Relaxed structures: Rh(001) on BaO-ended BaSnO3(001) (cubic perovskite structure)

The metal film is strained to fit the substrate, and the learned potential PET-MAD placed it. DFT then relaxed the substrate's upper half and the film's two nearest planes, with the rest of the film rigid.

The substrate's slab alone (8 Ba, 24 O and 8 Sn atoms), relaxed in r2SCAN+rVV10:
40
Lattice="8.2366 0 0 0 8.2366 0 0 0 25.1558" pbc="T T F"
O 2.06 0 5.5
O 6.178 0 5.5
O 0 2.059 5.5
Sn 2.059 2.059 5.517
O 4.119 2.059 5.5
Sn 6.178 2.059 5.517
O 2.06 4.118 5.5
O 6.178 4.118 5.5
O 0 6.177 5.5
Sn 2.059 6.177 5.517
O 4.119 6.177 5.5
Sn 6.178 6.177 5.517
Ba 0 0 7.528
Ba 4.118 0 7.528
O 2.059 2.059 7.528
O 6.177 2.059 7.528
Ba 0 4.118 7.528
Ba 4.118 4.118 7.528
O 2.059 6.178 7.528
O 6.177 6.178 7.528
O 2.059 0 9.591
O 6.178 0 9.591
O 0 2.059 9.591
Sn 2.059 2.059 9.621
O 4.118 2.059 9.591
Sn 6.177 2.059 9.621
O 2.059 4.118 9.591
O 6.178 4.118 9.591
O 0 6.177 9.591
Sn 2.059 6.177 9.621
O 4.118 6.177 9.591
Sn 6.177 6.177 9.621
Ba 0 0 11.536
Ba 4.118 0 11.536
Ba 0 4.118 11.536
Ba 4.118 4.118 11.536
O 2.059 2.059 11.656
O 6.178 2.059 11.656
O 2.059 6.178 11.656
O 6.178 6.178 11.656

The strained film alone (36 Rh atoms), relaxed in r2SCAN+rVV10:
36
Lattice="8.2366 0 0 0 8.2366 0 0 0 25.1558" pbc="T T F"
Rh 1.557 1.829 14.03
Rh 4.303 1.829 14.03
Rh 7.048 1.829 14.03
Rh 1.557 4.574 14.03
Rh 4.303 4.574 14.03
Rh 7.048 4.574 14.03
Rh 1.557 7.32 14.03
Rh 4.303 7.32 14.03
Rh 7.048 7.32 14.03
Rh 0.18 0.458 15.796
Rh 2.926 0.458 15.796
Rh 5.671 0.458 15.796
Rh 0.18 3.204 15.796
Rh 2.926 3.204 15.796
Rh 5.671 3.204 15.796
Rh 0.18 5.949 15.796
Rh 2.926 5.949 15.796
Rh 5.671 5.949 15.796
Rh 1.552 1.831 17.645
Rh 4.298 1.831 17.645
Rh 7.043 1.831 17.645
Rh 1.552 4.576 17.645
Rh 4.298 4.576 17.645
Rh 7.043 4.576 17.645
Rh 1.552 7.322 17.645
Rh 4.298 7.322 17.645
Rh 7.043 7.322 17.645
Rh 0.179 0.458 19.539
Rh 2.925 0.458 19.539
Rh 5.67 0.458 19.539
Rh 0.179 3.203 19.539
Rh 2.925 3.203 19.539
Rh 5.67 3.203 19.539
Rh 0.179 5.949 19.539
Rh 2.925 5.949 19.539
Rh 5.67 5.949 19.539
